Relaxed structures from a DFT study of anatase TiO2 with 2 La for Ti and 1 O vacancy in 24 formula units; lowest arrangement found, stress-free

They can include metastable forms, forms that only their symmetry keeps from distorting, and reference structures, such as a clean host or a free molecule. Many lattices were held, and may come from another functional. Learned potentials proposed many of the starting structures, and made any amorphous part.

A crystal, started in the anatase structure (La2Ti22O47), loosely relaxed in PBEsol with the lattice free:
{"group": "Pm", "cell": {"a": 7.614, "b": 11.306, "c": 9.693, "beta": 90.98}, "sites": [["La", "1a", 0.3482, 0, 0.5164], ["La", "1a", 0.6868, 0, 0.8272], ["O", "1a", 0.0165, 0, 0.5785], ["O", "1a", 0.2458, 0, 0.2732], ["O", "1a", 0.2977, 0, 0.7496], ["O", "1a", 0.478, 0, 0.9925], ["O", "1a", 0.6402, 0, 0.5926], ["O", "1a", 0.7421, 0, 0.2814], ["O", "1a", 0.9842, 0, 0.9597], ["O", "1b", 0.0076, 0.5, 0.7888], ["O", "1b", 0.2344, 0.5, 0.0397], ["O", "1b", 0.2587, 0.5, 0.4533], ["O", "1b", 0.4908, 0.5, 0.2009], ["O", "1b", 0.5076, 0.5, 0.7922], ["O", "1b", 0.7382, 0.5, 0.0389], ["O", "1b", 0.7442, 0.5, 0.4522], ["O", "1b", 0.9884, 0.5, 0.2002], ["O", "2c", 0.2301, 0.1721, 0.0392], ["O", "2c", 0.2371, 0.3376, 0.2879], ["O", "2c", 0.2401, 0.1755, 0.4452], ["O", "2c", 0.2514, 0.3267, 0.7038], ["O", "2c", 0.4747, 0.3368, 0.9581], ["O", "2c", 0.4876, 0.1748, 0.2075], ["O", "2c", 0.5001, 0.3255, 0.5416], ["O", "2c", 0.5238, 0.174, 0.8073], ["O", "2c", 0.7357, 0.1612, 0.0362], ["O", "2c", 0.7374, 0.3356, 0.2878], ["O", "2c", 0.7526, 0.3345, 0.7001], ["O", "2c", 0.7734, 0.1691, 0.4428], ["O", "2c", 0.9812, 0.3343, 0.9502], ["O", "2c", 0.9867, 0.1717, 0.2023], ["O", "2c", 0.9878, 0.1621, 0.7932], ["O", "2c", 0.9997, 0.3398, 0.5416], ["Ti", "1a", 0.0775, 0, 0.7674], ["Ti", "1a", 0.8128, 0, 0.4749], ["Ti", "1b", 0.2421, 0.5, 0.2408], ["Ti", "1b", 0.4873, 0.5, 0.998], ["Ti", "1b", 0.7406, 0.5, 0.2419], ["Ti", "1b", 0.9873, 0.5, 0.9978], ["Ti", "2c", 0.0032, 0.3341, 0.7427], ["Ti", "2c", 0.231, 0.167, 0.2488], ["Ti", "2c", 0.2494, 0.3367, 0.4961], ["Ti", "2c", 0.4686, 0.1706, 0.0046], ["Ti", "2c", 0.5034, 0.3311, 0.751], ["Ti", "2c", 0.7344, 0.1713, 0.2428], ["Ti", "2c", 0.7476, 0.3348, 0.4974], ["Ti", "2c", 0.9822, 0.173, 0.0009]]}

A crystal, started in the anatase structure (2 La, 47 O and 22 Ti atoms), loosely relaxed in PBEsol with the lattice free:
71
Lattice="-0.0158 7.4668 0.0029 -0.2119 0.0133 10.9913 10.5582 -0.0258 -0.2488" pbc="T T T"
Ti 7.262 3.7 -0.076
O 9.137 3.745 -0.104
O 3.357 1.86 -0.003
O 3.401 5.558 0.015
Ti 7.211 7.427 -0.026
O 7.187 1.834 0.387
O 7.151 5.566 0.412
Ti 0.232 7.444 0.63
Ti 0.247 3.732 0.678
O 0.535 1.85 1.032
O 0.613 5.593 1.116
O 2.727 3.715 1.505
O 2.894 7.433 1.564
O 6.855 3.71 1.949
Ti 3.148 1.879 1.977
Ti 3.159 5.537 1.978
O 6.814 7.421 1.952
Ti 6.719 1.84 2.397
O 4.848 1.893 2.424
Ti 6.727 5.551 2.435
O 4.835 5.509 2.479
O 0.009 3.73 2.614
O -0.035 7.445 2.574
O 8.648 1.821 2.914
Ti 0.008 1.856 3.014
O 8.657 5.575 3.006
Ti 0 5.593 3.061
O 1.955 1.807 3.385
O 2.003 5.572 3.509
O 6.673 1.773 4.345
O 6.646 5.61 4.446
O 10.439 1.91 4.616
Ti 8.549 1.83 4.853
O -0.009 5.571 4.94
Ti 8.569 5.62 4.943
O 8.791 -0.015 5.348
O 4.163 2.137 5.29
O 8.584 3.711 5.316
O 3.866 5.259 5.404
Ti 1.967 5.445 5.424
La 2.006 1.773 5.729
Ti 5.684 1.833 5.997
Ti 5.494 5.544 5.984
O 2.019 6.942 6.393
O 5.614 7.409 6.446
O 1.57 4.002 6.534
O 6.009 3.741 6.555
O 7.778 1.856 6.741
O 7.989 5.549 6.86
Ti 8.005 3.702 7.243
La 8.893 0.062 7.766
O 0.701 1.242 7.83
O 9.698 3.405 7.938
O 5.145 1.849 7.974
O 5.146 5.564 7.981
Ti 0.782 4.055 8.291
O 0.329 5.824 8.256
Ti 1.532 7.261 8.319
Ti 5.249 7.435 8.406
Ti 5.137 3.698 8.47
O 3.216 3.735 8.665
O 3.32 7.465 8.729
O 7.015 -0.006 9.021
O 7.094 3.702 8.955
O 1.151 3.772 10.11
O 1.272 7.411 10.214
O 5.075 3.704 10.367
O 5.097 7.453 10.448
Ti 3.156 3.726 10.514
O 8.972 7.415 10.622
Ti 3.257 7.469 10.692

A crystal, started in the anatase structure (La2Ti22O47), relaxed in PBEsol with the lattice free:
{"group": "Pmm2", "cell": {"a": 7.591, "b": 11.238, "c": 9.794}, "sites": [["La", "2e", 0.2509, 0, 0.1768], ["O", "1a", 0, 0, 0.0196], ["O", "1b", 0, 0.5, 0.2061], ["O", "1b", 0, 0.5, 0.7979], ["O", "1c", 0.5, 0, 0.0158], ["O", "1c", 0.5, 0, 0.4279], ["O", "1d", 0.5, 0.5, 0.2049], ["O", "1d", 0.5, 0.5, 0.7958], ["O", "2e", 0.1529, 0, 0.3856], ["O", "2e", 0.2518, 0, 0.7228], ["O", "2f", 0.2491, 0.5, 0.5423], ["O", "2f", 0.2505, 0.5, 0.9557], ["O", "2g", 0, 0.166, 0.1915], ["O", "2g", 0, 0.1758, 0.7917], ["O", "2g", 0, 0.3284, 0.4549], ["O", "2g", 0, 0.336, 0.0419], ["O", "2h", 0.5, 0.1641, 0.194], ["O", "2h", 0.5, 0.1797, 0.794], ["O", "2h", 0.5, 0.3355, 0.0428], ["O", "2h", 0.5, 0.3363, 0.4527], ["O", "4i", 0.2448, 0.337, 0.7065], ["O", "4i", 0.2497, 0.1627, 0.9629], ["O", "4i", 0.2499, 0.3254, 0.295], ["O", "4i", 0.2675, 0.1698, 0.5572], ["Ti", "1b", 0, 0.5, 0.9997], ["Ti", "1d", 0.5, 0.5, 0.9997], ["Ti", "2e", 0.2916, 0, 0.5193], ["Ti", "2f", 0.2495, 0.5, 0.7556], ["Ti", "2g", 0, 0.1736, 0.9929], ["Ti", "2g", 0, 0.3285, 0.2496], ["Ti", "2h", 0.5, 0.1731, 0.9919], ["Ti", "2h", 0.5, 0.329, 0.2493], ["Ti", "4i", 0.2494, 0.1705, 0.7515], ["Ti", "4i", 0.2506, 0.3348, 0.4992]]}

A crystal, started in the anatase structure (La2Ti22O47), relaxed in r2SCAN+rVV10 with the lattice free:
{"group": "Pmm2", "cell": {"a": 7.604, "b": 11.246, "c": 9.785}, "sites": [["La", "2e", 0.2513, 0, 0.1786], ["O", "1a", 0, 0, 0.0178], ["O", "1b", 0, 0.5, 0.207], ["O", "1b", 0, 0.5, 0.7981], ["O", "1c", 0.5, 0, 0.0137], ["O", "1c", 0.5, 0, 0.4269], ["O", "1d", 0.5, 0.5, 0.2054], ["O", "1d", 0.5, 0.5, 0.7955], ["O", "2e", 0.1521, 0, 0.3876], ["O", "2e", 0.2525, 0, 0.7234], ["O", "2f", 0.2479, 0.5, 0.5415], ["O", "2f", 0.2505, 0.5, 0.9561], ["O", "2g", 0, 0.1657, 0.1916], ["O", "2g", 0, 0.1755, 0.791], ["O", "2g", 0, 0.3273, 0.4552], ["O", "2g", 0, 0.336, 0.0417], ["O", "2h", 0.5, 0.1641, 0.1941], ["O", "2h", 0.5, 0.1799, 0.7936], ["O", "2h", 0.5, 0.3355, 0.0424], ["O", "2h", 0.5, 0.3369, 0.4528], ["O", "4i", 0.2446, 0.3372, 0.7068], ["O", "4i", 0.2497, 0.1641, 0.9627], ["O", "4i", 0.2499, 0.3251, 0.2946], ["O", "4i", 0.269, 0.1699, 0.5571], ["Ti", "1b", 0, 0.5, 0.0003], ["Ti", "1d", 0.5, 0.5, 0.9997], ["Ti", "2e", 0.2922, 0, 0.5199], ["Ti", "2f", 0.2492, 0.5, 0.7559], ["Ti", "2g", 0, 0.1734, 0.9925], ["Ti", "2g", 0, 0.3281, 0.2496], ["Ti", "2h", 0.5, 0.1731, 0.9913], ["Ti", "2h", 0.5, 0.3291, 0.2492], ["Ti", "4i", 0.2493, 0.1708, 0.7515], ["Ti", "4i", 0.2507, 0.3349, 0.499]]}

A crystal, started in the anatase structure (La2Ti22O47), relaxed in LDA with the lattice free:
{"group": "Pmm2", "cell": {"a": 7.531, "b": 11.146, "c": 9.702}, "sites": [["La", "2e", 0.2516, 0, 0.1782], ["O", "1a", 0, 0, 0.019], ["O", "1b", 0, 0.5, 0.207], ["O", "1b", 0, 0.5, 0.7979], ["O", "1c", 0.5, 0, 0.0148], ["O", "1c", 0.5, 0, 0.4222], ["O", "1d", 0.5, 0.5, 0.2054], ["O", "1d", 0.5, 0.5, 0.7951], ["O", "2e", 0.1507, 0, 0.3875], ["O", "2e", 0.2527, 0, 0.7227], ["O", "2f", 0.249, 0.5, 0.5428], ["O", "2f", 0.2504, 0.5, 0.9563], ["O", "2g", 0, 0.1649, 0.1921], ["O", "2g", 0, 0.1753, 0.7911], ["O", "2g", 0, 0.3278, 0.4555], ["O", "2g", 0, 0.3356, 0.0423], ["O", "2h", 0.5, 0.1636, 0.1941], ["O", "2h", 0.5, 0.1807, 0.7937], ["O", "2h", 0.5, 0.3354, 0.0428], ["O", "2h", 0.5, 0.3377, 0.4528], ["O", "4i", 0.2432, 0.3367, 0.7067], ["O", "4i", 0.2498, 0.1621, 0.9627], ["O", "4i", 0.2498, 0.3248, 0.2946], ["O", "4i", 0.2714, 0.1698, 0.5566], ["Ti", "1b", 0, 0.5, 0.0003], ["Ti", "1d", 0.5, 0.5, 0.9994], ["Ti", "2e", 0.2938, 0, 0.5191], ["Ti", "2f", 0.2491, 0.5, 0.755], ["Ti", "2g", 0, 0.1729, 0.9928], ["Ti", "2g", 0, 0.3281, 0.2497], ["Ti", "2h", 0.5, 0.1729, 0.9918], ["Ti", "2h", 0.5, 0.3292, 0.2493], ["Ti", "4i", 0.2496, 0.1704, 0.7519], ["Ti", "4i", 0.2508, 0.3345, 0.4993]]}
